Relaxed crystal structures

NaY(IO3)4 (Cc), relaxed in r2SCAN+rVV10:
{"group": "Cc", "cell": {"a": 31.014, "b": 5.515, "c": 12.486, "beta": 91.02}, "sites": [["Na", "4a", 0, 0.2307, 0], ["Na", "4a", 0.0743, 0.2767, 0.4079], ["Y", "4a", 0.1631, 0.1906, 0.8016], ["Y", "4a", 0.4595, 0.2883, 0.7975], ["I", "4a", 0.0441, 0.2538, 0.755], ["I", "4a", 0.1015, 0.1996, 0.0945], ["I", "4a", 0.1824, 0.2967, 0.5092], ["I", "4a", 0.2416, 0.26, 0.2043], ["I", "4a", 0.2803, 0.1792, 0.9334], ["I", "4a", 0.3432, 0.3092, 0.6623], ["I", "4a", 0.3819, 0.2465, 0.3886], ["I", "4a", 0.4386, 0.1941, 0.0914], ["O", "4a", 0.0144, 0.4971, 0.8188], ["O", "4a", 0.0224, 0.0137, 0.8407], ["O", "4a", 0.0634, 0.4482, 0.0985], ["O", "4a", 0.0623, 0.0191, 0.5493], ["O", "4a", 0.0932, 0.3273, 0.833], ["O", "4a", 0.1052, 0.105, 0.2355], ["O", "4a", 0.1459, 0.0905, 0.4361], ["O", "4a", 0.1502, 0.3328, 0.6294], ["O", "4a", 0.1612, 0.4293, 0.9504], ["O", "4a", 0.1959, 0.0577, 0.1744], ["O", "4a", 0.2142, 0.4688, 0.2926], ["O", "4a", 0.2299, 0.0542, 0.8777], ["O", "4a", 0.2382, 0.4353, 0.0807], ["O", "4a", 0.2831, 0.004, 0.5535], ["O", "4a", 0.3052, 0.4714, 0.7449], ["O", "4a", 0.316, 0.0058, 0.8485], ["O", "4a", 0.342, 0.5002, 0.5444], ["O", "4a", 0.3843, 0.0539, 0.5074], ["O", "4a", 0.3921, 0.4381, 0.7249], ["O", "4a", 0.4072, 0.0388, 0.2951], ["O", "4a", 0.4301, 0.4279, 0.42], ["O", "4a", 0.4605, 0.0915, 0.6387], ["O", "4a", 0.4704, 0.1717, 0.9721], ["O", "4a", 0.4745, 0.402, 0.1666]]}

NaBi(IO3)4 (Cc), relaxed in r2SCAN+rVV10:
{"group": "Cc", "cell": {"a": 31.299, "b": 5.545, "c": 12.696, "beta": 90.46}, "sites": [["Na", "4a", 0, 0.2272, 0], ["Na", "4a", 0.0739, 0.2751, 0.4062], ["Bi", "4a", 0.1637, 0.1915, 0.7969], ["Bi", "4a", 0.4589, 0.2808, 0.7975], ["I", "4a", 0.0449, 0.2532, 0.7531], ["I", "4a", 0.1006, 0.2, 0.0914], ["I", "4a", 0.1825, 0.2972, 0.5033], ["I", "4a", 0.242, 0.2607, 0.1958], ["I", "4a", 0.2817, 0.1816, 0.9276], ["I", "4a", 0.3422, 0.3049, 0.6622], ["I", "4a", 0.3818, 0.2459, 0.3922], ["I", "4a", 0.4393, 0.1977, 0.0883], ["O", "4a", 0.0157, 0.5007, 0.8143], ["O", "4a", 0.0232, 0.0216, 0.8408], ["O", "4a", 0.0632, 0.4492, 0.0935], ["O", "4a", 0.0622, 0.0179, 0.5459], ["O", "4a", 0.093, 0.3307, 0.8309], ["O", "4a", 0.1026, 0.1089, 0.2306], ["O", "4a", 0.1455, 0.0985, 0.4303], ["O", "4a", 0.1493, 0.3303, 0.62], ["O", "4a", 0.1625, 0.4225, 0.9494], ["O", "4a", 0.1971, 0.0598, 0.1619], ["O", "4a", 0.2138, 0.4516, 0.2891], ["O", "4a", 0.2327, 0.0524, 0.8716], ["O", "4a", 0.2386, 0.4486, 0.0783], ["O", "4a", 0.2839, -0.0041, 0.5469], ["O", "4a", 0.3028, 0.4611, 0.741], ["O", "4a", 0.3185, 0.012, 0.8454], ["O", "4a", 0.3417, 0.4893, 0.5446], ["O", "4a", 0.3843, 0.0387, 0.5035], ["O", "4a", 0.3894, 0.4399, 0.7254], ["O", "4a", 0.4083, 0.0565, 0.2942], ["O", "4a", 0.4288, 0.4283, 0.4285], ["O", "4a", 0.459, 0.0926, 0.6342], ["O", "4a", 0.4725, 0.168, 0.9723], ["O", "4a", 0.476, 0.3955, 0.1622]]}

AgBi(IO3)4 (Cc), relaxed in r2SCAN+rVV10:
{"group": "Cc", "cell": {"a": 31.404, "b": 5.536, "c": 12.727, "beta": 90.45}, "sites": [["Ag", "4a", 0, 0.2373, 0], ["Ag", "4a", 0.0722, 0.2919, 0.4154], ["Bi", "4a", 0.1624, 0.1911, 0.796], ["Bi", "4a", 0.4568, 0.2849, 0.7963], ["I", "4a", 0.0433, 0.253, 0.7518], ["I", "4a", 0.1012, 0.2058, 0.0932], ["I", "4a", 0.1817, 0.2961, 0.503], ["I", "4a", 0.2407, 0.2592, 0.1945], ["I", "4a", 0.2799, 0.1843, 0.9259], ["I", "4a", 0.3405, 0.3079, 0.6595], ["I", "4a", 0.3794, 0.2446, 0.3896], ["I", "4a", 0.4372, 0.199, 0.0864], ["O", "4a", 0.0148, 0.5087, 0.8084], ["O", "4a", 0.0207, 0.0274, 0.8427], ["O", "4a", 0.0638, 0.4551, 0.1008], ["O", "4a", 0.0614, 0.0074, 0.5468], ["O", "4a", 0.0912, 0.3322, 0.83], ["O", "4a", 0.1036, 0.1067, 0.2307], ["O", "4a", 0.1447, 0.0921, 0.4325], ["O", "4a", 0.1487, 0.333, 0.6195], ["O", "4a", 0.1613, 0.4262, 0.9474], ["O", "4a", 0.1958, 0.0585, 0.1609], ["O", "4a", 0.2129, 0.4503, 0.2879], ["O", "4a", 0.2312, 0.0532, 0.8695], ["O", "4a", 0.2371, 0.4477, 0.0774], ["O", "4a", 0.2822, -0.0042, 0.5442], ["O", "4a", 0.3016, 0.4665, 0.7387], ["O", "4a", 0.3168, 0.0177, 0.8437], ["O", "4a", 0.3395, 0.4913, 0.5418], ["O", "4a", 0.3823, 0.0424, 0.5023], ["O", "4a", 0.3878, 0.443, 0.7213], ["O", "4a", 0.4065, 0.0536, 0.2936], ["O", "4a", 0.4255, 0.435, 0.4249], ["O", "4a", 0.4562, 0.0961, 0.6309], ["O", "4a", 0.4707, 0.1667, 0.971], ["O", "4a", 0.4739, 0.3899, 0.1635]]}

AgBi(IO3)4 (Cc), relaxed in rev-vdW-DF2:
{"group": "Cc", "cell": {"a": 31.783, "b": 5.569, "c": 12.721, "beta": 90.42}, "sites": [["Ag", "4a", 0, 0.24, 0], ["Ag", "4a", 0.072, 0.2861, 0.4132], ["Bi", "4a", 0.1613, 0.189, 0.7954], ["Bi", "4a", 0.4565, 0.293, 0.7951], ["I", "4a", 0.0428, 0.2591, 0.7491], ["I", "4a", 0.1012, 0.2069, 0.0919], ["I", "4a", 0.1812, 0.2977, 0.5045], ["I", "4a", 0.2402, 0.258, 0.1948], ["I", "4a", 0.2791, 0.1827, 0.9269], ["I", "4a", 0.3398, 0.3134, 0.6566], ["I", "4a", 0.3783, 0.2425, 0.3872], ["I", "4a", 0.4362, 0.194, 0.0858], ["O", "4a", 0.0159, 0.5218, 0.806], ["O", "4a", 0.0196, 0.037, 0.8435], ["O", "4a", 0.0639, 0.4584, 0.0994], ["O", "4a", 0.0607, 0.0064, 0.5474], ["O", "4a", 0.0909, 0.336, 0.8284], ["O", "4a", 0.1039, 0.1058, 0.231], ["O", "4a", 0.1435, 0.0914, 0.4364], ["O", "4a", 0.1486, 0.3415, 0.6227], ["O", "4a", 0.1602, 0.4253, 0.9483], ["O", "4a", 0.1952, 0.0566, 0.1594], ["O", "4a", 0.2126, 0.4516, 0.2889], ["O", "4a", 0.2306, 0.0455, 0.8713], ["O", "4a", 0.2369, 0.4471, 0.0755], ["O", "4a", 0.2821, -0.0041, 0.5474], ["O", "4a", 0.3017, 0.4752, 0.7382], ["O", "4a", 0.3158, 0.0162, 0.8427], ["O", "4a", 0.3379, 0.4934, 0.5362], ["O", "4a", 0.3812, 0.044, 0.5034], ["O", "4a", 0.3873, 0.4531, 0.7163], ["O", "4a", 0.4053, 0.0471, 0.291], ["O", "4a", 0.4243, 0.4356, 0.4231], ["O", "4a", 0.456, 0.1034, 0.6282], ["O", "4a", 0.4698, 0.1632, 0.969], ["O", "4a", 0.4735, 0.3825, 0.164]]}

Pb(IO3)2 (Pbcn), relaxed in r2SCAN+rVV10:
{"group": "Pbcn", "cell": {"a": 16.691, "b": 5.52, "c": 6.013}, "sites": [["Pb", "4c", 0, 0.2463, 0.25], ["I", "8d", 0.1625, 0.7555, 0.2972], ["O", "8d", 0.0695, 0.8975, 0.3963], ["O", "8d", 0.113, 0.5943, 0.0688], ["O", "8d", 0.2087, 1.0059, 0.1462]]}

TlBi(IO3)4 (P21212), relaxed in r2SCAN+rVV10:
{"group": "P2_12_12", "cell": {"a": 6.055, "b": 16.516, "c": 5.595}, "sites": [["Bi", "2a", 0, 0, -0.0389], ["Tl", "2b", 0, 0.5, 0.5391], ["I", "4c", 0.0529, 0.1645, 0.5031], ["I", "4c", 0.5511, 0.1613, 0.9893], ["O", "4c", 0.132, 0.0699, 0.6609], ["O", "4c", 0.8413, 0.1153, 0.3242], ["O", "4c", 0.8957, 0.2128, 0.7402], ["O", "4c", 0.6657, 0.0671, 0.8657], ["O", "4c", 0.3067, 0.1153, 0.1242], ["O", "4c", 0.4183, 0.2058, 0.7272]]}

NaBi(IO3)4 (P21212), relaxed in r2SCAN+rVV10:
{"group": "P2_12_12", "cell": {"a": 5.892, "b": 16.344, "c": 5.441}, "sites": [["Bi", "2a", 0, 0, -0.0322], ["Na", "2b", 0, 0.5, 0.5045], ["I", "4c", 0.0563, 0.161, 0.4952], ["I", "4c", 0.5544, 0.1576, 0.9994], ["O", "4c", 0.1535, 0.0681, 0.6559], ["O", "4c", 0.8373, 0.1053, 0.3225], ["O", "4c", 0.8905, 0.2111, 0.7344], ["O", "4c", 0.665, 0.0677, 0.8398], ["O", "4c", 0.328, 0.1004, 0.1582], ["O", "4c", 0.3935, 0.2085, 0.7556]]}

TlBi(IO3)4 (Cc), relaxed in r2SCAN+rVV10:
{"group": "Cc", "cell": {"a": 31.836, "b": 5.633, "c": 12.901, "beta": 89.99}, "sites": [["Tl", "4a", 0, 0.2099, 0], ["Tl", "4a", 0.0679, 0.2881, 0.4187], ["Bi", "4a", 0.1602, 0.1921, 0.7999], ["Bi", "4a", 0.4484, 0.2605, 0.7884], ["I", "4a", 0.0329, 0.2438, 0.735], ["I", "4a", 0.1083, 0.229, 0.1213], ["I", "4a", 0.1788, 0.2887, 0.5048], ["I", "4a", 0.2376, 0.2539, 0.1916], ["I", "4a", 0.2755, 0.1817, 0.9225], ["I", "4a", 0.3335, 0.3014, 0.6527], ["I", "4a", 0.3721, 0.2549, 0.3833], ["I", "4a", 0.4274, 0.2084, 0.0774], ["O", "4a", 0.0007, 0.4548, 0.8102], ["O", "4a", 0.0145, -0.0307, 0.7992], ["O", "4a", 0.0653, 0.4389, 0.1278], ["O", "4a", 0.0748, 0.0274, 0.6021], ["O", "4a", 0.0801, 0.2703, 0.8149], ["O", "4a", 0.1202, 0.1844, 0.2582], ["O", "4a", 0.1465, 0.0465, 0.4526], ["O", "4a", 0.1491, 0.3397, 0.6239], ["O", "4a", 0.1521, 0.4688, 0.939], ["O", "4a", 0.1961, 0.0303, 0.166], ["O", "4a", 0.2096, 0.4401, 0.2833], ["O", "4a", 0.2261, 0.0663, 0.8689], ["O", "4a", 0.2301, 0.4174, 0.071], ["O", "4a", 0.2777, 0.0013, 0.5372], ["O", "4a", 0.2935, 0.4489, 0.73], ["O", "4a", 0.31, 0.0125, 0.8381], ["O", "4a", 0.3333, 0.4909, 0.5393], ["O", "4a", 0.3763, 0.0542, 0.4934], ["O", "4a", 0.3792, 0.4285, 0.7181], ["O", "4a", 0.3982, 0.0696, 0.2865], ["O", "4a", 0.4168, 0.4477, 0.4153], ["O", "4a", 0.4479, 0.0695, 0.6291], ["O", "4a", 0.4622, 0.1808, 0.9655], ["O", "4a", 0.4608, 0.4123, 0.1501]]}

KBi(IO3)4 (Cc), relaxed in r2SCAN+rVV10:
{"group": "Cc", "cell": {"a": 31.644, "b": 5.643, "c": 12.781, "beta": 90.84}, "sites": [["K", "4a", 0, 0.2078, 0], ["K", "4a", 0.075, 0.2935, 0.4164], ["Bi", "4a", 0.163, 0.1918, 0.7932], ["Bi", "4a", 0.4539, 0.2628, 0.7933], ["I", "4a", 0.0378, 0.2472, 0.7417], ["I", "4a", 0.1074, 0.2232, 0.1058], ["I", "4a", 0.1825, 0.2887, 0.4994], ["I", "4a", 0.2412, 0.2524, 0.189], ["I", "4a", 0.2804, 0.1848, 0.9216], ["I", "4a", 0.3383, 0.2995, 0.655], ["I", "4a", 0.3772, 0.2537, 0.387], ["I", "4a", 0.4339, 0.2117, 0.083], ["O", "4a", 0.0091, 0.4682, 0.8185], ["O", "4a", 0.0202, -0.0126, 0.8165], ["O", "4a", 0.0666, 0.4484, 0.1095], ["O", "4a", 0.0707, 0.0176, 0.5818], ["O", "4a", 0.0875, 0.2841, 0.8147], ["O", "4a", 0.1185, 0.1674, 0.2434], ["O", "4a", 0.1497, 0.0507, 0.4433], ["O", "4a", 0.151, 0.3353, 0.6166], ["O", "4a", 0.1556, 0.4687, 0.9329], ["O", "4a", 0.1994, 0.0334, 0.1593], ["O", "4a", 0.2129, 0.4376, 0.2803], ["O", "4a", 0.2314, 0.064, 0.8651], ["O", "4a", 0.2345, 0.4213, 0.0681], ["O", "4a", 0.283, -0.0034, 0.538], ["O", "4a", 0.2989, 0.4536, 0.7313], ["O", "4a", 0.3164, 0.0194, 0.8392], ["O", "4a", 0.3382, 0.4855, 0.5393], ["O", "4a", 0.3825, 0.0548, 0.4986], ["O", "4a", 0.385, 0.4258, 0.7204], ["O", "4a", 0.4046, 0.0716, 0.2909], ["O", "4a", 0.4218, 0.4496, 0.4207], ["O", "4a", 0.4557, 0.061, 0.6365], ["O", "4a", 0.4692, 0.187, 0.9721], ["O", "4a", 0.4673, 0.4206, 0.1559]]}

RbBi(IO3)4 (Cc), relaxed in r2SCAN+rVV10:
{"group": "Cc", "cell": {"a": 31.921, "b": 5.655, "c": 12.891, "beta": 90.53}, "sites": [["Rb", "4a", 0, 0.2038, 0], ["Rb", "4a", 0.0713, 0.2935, 0.4186], ["Bi", "4a", 0.1623, 0.1878, 0.795], ["Bi", "4a", 0.4493, 0.2602, 0.7897], ["I", "4a", 0.0341, 0.2433, 0.7377], ["I", "4a", 0.1088, 0.2271, 0.1133], ["I", "4a", 0.1811, 0.2896, 0.5003], ["I", "4a", 0.2395, 0.2534, 0.1894], ["I", "4a", 0.2774, 0.1835, 0.9208], ["I", "4a", 0.335, 0.3005, 0.6524], ["I", "4a", 0.3734, 0.2559, 0.3844], ["I", "4a", 0.4292, 0.2108, 0.0793], ["O", "4a", 0.0042, 0.4634, 0.8113], ["O", "4a", 0.0149, -0.0216, 0.8056], ["O", "4a", 0.0677, 0.4474, 0.1194], ["O", "4a", 0.0729, 0.0175, 0.5938], ["O", "4a", 0.082, 0.2655, 0.8154], ["O", "4a", 0.1215, 0.177, 0.2491], ["O", "4a", 0.1493, 0.0476, 0.4463], ["O", "4a", 0.1506, 0.3351, 0.6178], ["O", "4a", 0.1545, 0.4689, 0.9342], ["O", "4a", 0.1984, 0.0294, 0.1629], ["O", "4a", 0.2115, 0.4385, 0.2802], ["O", "4a", 0.2285, 0.0663, 0.8651], ["O", "4a", 0.2319, 0.4164, 0.0686], ["O", "4a", 0.2798, -0.0007, 0.5354], ["O", "4a", 0.2957, 0.4503, 0.7292], ["O", "4a", 0.3125, 0.0175, 0.8378], ["O", "4a", 0.3347, 0.4889, 0.5388], ["O", "4a", 0.3785, 0.0587, 0.4954], ["O", "4a", 0.381, 0.4253, 0.718], ["O", "4a", 0.4001, 0.0722, 0.289], ["O", "4a", 0.4174, 0.4529, 0.4163], ["O", "4a", 0.4495, 0.0633, 0.6331], ["O", "4a", 0.4646, 0.1863, 0.9694], ["O", "4a", 0.4619, 0.4155, 0.1535]]}

CsBi(IO3)4 (Cc), relaxed in r2SCAN+rVV10:
{"group": "Cc", "cell": {"a": 33.469, "b": 5.631, "c": 12.908, "beta": 90.41}, "sites": [["Cs", "4a", 0, 0.2066, 0], ["Cs", "4a", 0.0715, 0.2873, 0.4018], ["Bi", "4a", 0.1708, 0.1879, 0.7826], ["Bi", "4a", 0.4418, 0.2656, 0.7785], ["I", "4a", 0.0261, 0.2344, 0.729], ["I", "4a", 0.1096, 0.2212, 0.1088], ["I", "4a", 0.1826, 0.2886, 0.49], ["I", "4a", 0.2423, 0.258, 0.1792], ["I", "4a", 0.2775, 0.1806, 0.9118], ["I", "4a", 0.3332, 0.299, 0.6406], ["I", "4a", 0.3694, 0.2563, 0.3711], ["I", "4a", 0.422, 0.206, 0.0675], ["O", "4a", -0.0043, 0.4597, 0.7934], ["O", "4a", 0.0046, -0.0379, 0.786], ["O", "4a", 0.0726, 0.4466, 0.1336], ["O", "4a", 0.0748, 0.0213, 0.594], ["O", "4a", 0.068, 0.2346, 0.8165], ["O", "4a", 0.1289, 0.1564, 0.2382], ["O", "4a", 0.1533, 0.042, 0.4371], ["O", "4a", 0.1542, 0.3315, 0.6089], ["O", "4a", 0.1576, 0.47, 0.9231], ["O", "4a", 0.2042, 0.0226, 0.1568], ["O", "4a", 0.2146, 0.4439, 0.2689], ["O", "4a", 0.2298, 0.0654, 0.8602], ["O", "4a", 0.2334, 0.4124, 0.0578], ["O", "4a", 0.28, -0.001, 0.5274], ["O", "4a", 0.2943, 0.4389, 0.7172], ["O", "4a", 0.3089, 0.0053, 0.8276], ["O", "4a", 0.3322, 0.4915, 0.5285], ["O", "4a", 0.3729, 0.0558, 0.4813], ["O", "4a", 0.376, 0.4314, 0.7077], ["O", "4a", 0.3932, 0.0665, 0.2753], ["O", "4a", 0.4124, 0.4462, 0.4024], ["O", "4a", 0.4389, 0.0766, 0.6192], ["O", "4a", 0.4561, 0.1829, 0.9578], ["O", "4a", 0.4538, 0.401, 0.145]]}

LiBi(IO3)4 (Cc), relaxed in r2SCAN+rVV10:
{"group": "Cc", "cell": {"a": 31.551, "b": 5.375, "c": 12.592, "beta": 93.31}, "sites": [["Li", "4a", 0, 0.2734, 0], ["Li", "4a", 0.0826, 0.2587, 0.3843], ["Bi", "4a", 0.162, 0.1788, 0.7918], ["Bi", "4a", 0.4603, 0.2843, 0.792], ["I", "4a", 0.0425, 0.3234, 0.7548], ["I", "4a", 0.0955, 0.1539, 0.0753], ["I", "4a", 0.1821, 0.3163, 0.5005], ["I", "4a", 0.2419, 0.2653, 0.2076], ["I", "4a", 0.2775, 0.1891, 0.9377], ["I", "4a", 0.3428, 0.3245, 0.6604], ["I", "4a", 0.3799, 0.2342, 0.3981], ["I", "4a", 0.4431, 0.2704, 0.0721], ["O", "4a", 0.0282, 0.6325, 0.8034], ["O", "4a", 0.0116, 0.1437, 0.8457], ["O", "4a", 0.054, 0.3849, 0.0779], ["O", "4a", 0.065, 0.0925, 0.5136], ["O", "4a", 0.0928, 0.3585, 0.8355], ["O", "4a", 0.097, 0.057, 0.2163], ["O", "4a", 0.1442, 0.1488, 0.4065], ["O", "4a", 0.1471, 0.3281, 0.6105], ["O", "4a", 0.1682, 0.3728, 0.9579], ["O", "4a", 0.1939, 0.0843, 0.1679], ["O", "4a", 0.2178, 0.476, 0.3003], ["O", "4a", 0.2311, 0.0284, 0.8738], ["O", "4a", 0.2392, 0.4745, 0.093], ["O", "4a", 0.2806, -0.0096, 0.5593], ["O", "4a", 0.3097, 0.5024, 0.7462], ["O", "4a", 0.3168, 0.0279, 0.8639], ["O", "4a", 0.3363, 0.501, 0.5375], ["O", "4a", 0.3877, 0.0767, 0.5257], ["O", "4a", 0.3929, 0.4692, 0.7086], ["O", "4a", 0.4022, 0.003, 0.3124], ["O", "4a", 0.4278, 0.4371, 0.421], ["O", "4a", 0.4676, -0.0588, 0.6723], ["O", "4a", 0.4733, 0.1345, 0.9663], ["O", "4a", 0.4784, 0.5274, 0.1129]]}

KBi(IO3)4 (P21212), relaxed in r2SCAN+rVV10:
{"group": "P2_12_12", "cell": {"a": 5.984, "b": 16.439, "c": 5.565}, "sites": [["Bi", "2a", 0, 0, -0.0407], ["K", "2b", 0, 0.5, 0.5394], ["I", "4c", 0.0487, 0.1632, 0.4997], ["I", "4c", 0.5503, 0.1602, 0.9934], ["O", "4c", 0.1376, 0.0696, 0.6573], ["O", "4c", 0.8328, 0.1114, 0.3266], ["O", "4c", 0.89, 0.2127, 0.7369], ["O", "4c", 0.6654, 0.0676, 0.8588], ["O", "4c", 0.3138, 0.1089, 0.1383], ["O", "4c", 0.4047, 0.207, 0.7398]]}

KBi(IO3)4 (Pnc2), relaxed in r2SCAN+rVV10:
{"group": "Pnc2", "cell": {"a": 5.978, "b": 16.482, "c": 5.553}, "sites": [["Bi", "2a", 0, 0, 0.9593], ["K", "2b", 0.5, 0, 0.4596], ["I", "4c", 0.0501, 0.1625, 0.4976], ["I", "4c", 0.5493, 0.1601, 0.9913], ["O", "4c", 0.1382, 0.0693, 0.6563], ["O", "4c", 0.8326, 0.1106, 0.3275], ["O", "4c", 0.8936, 0.2134, 0.7353], ["O", "4c", 0.6661, 0.0678, 0.8575], ["O", "4c", 0.3134, 0.1088, 0.1389], ["O", "4c", 0.4023, 0.2054, 0.737]]}
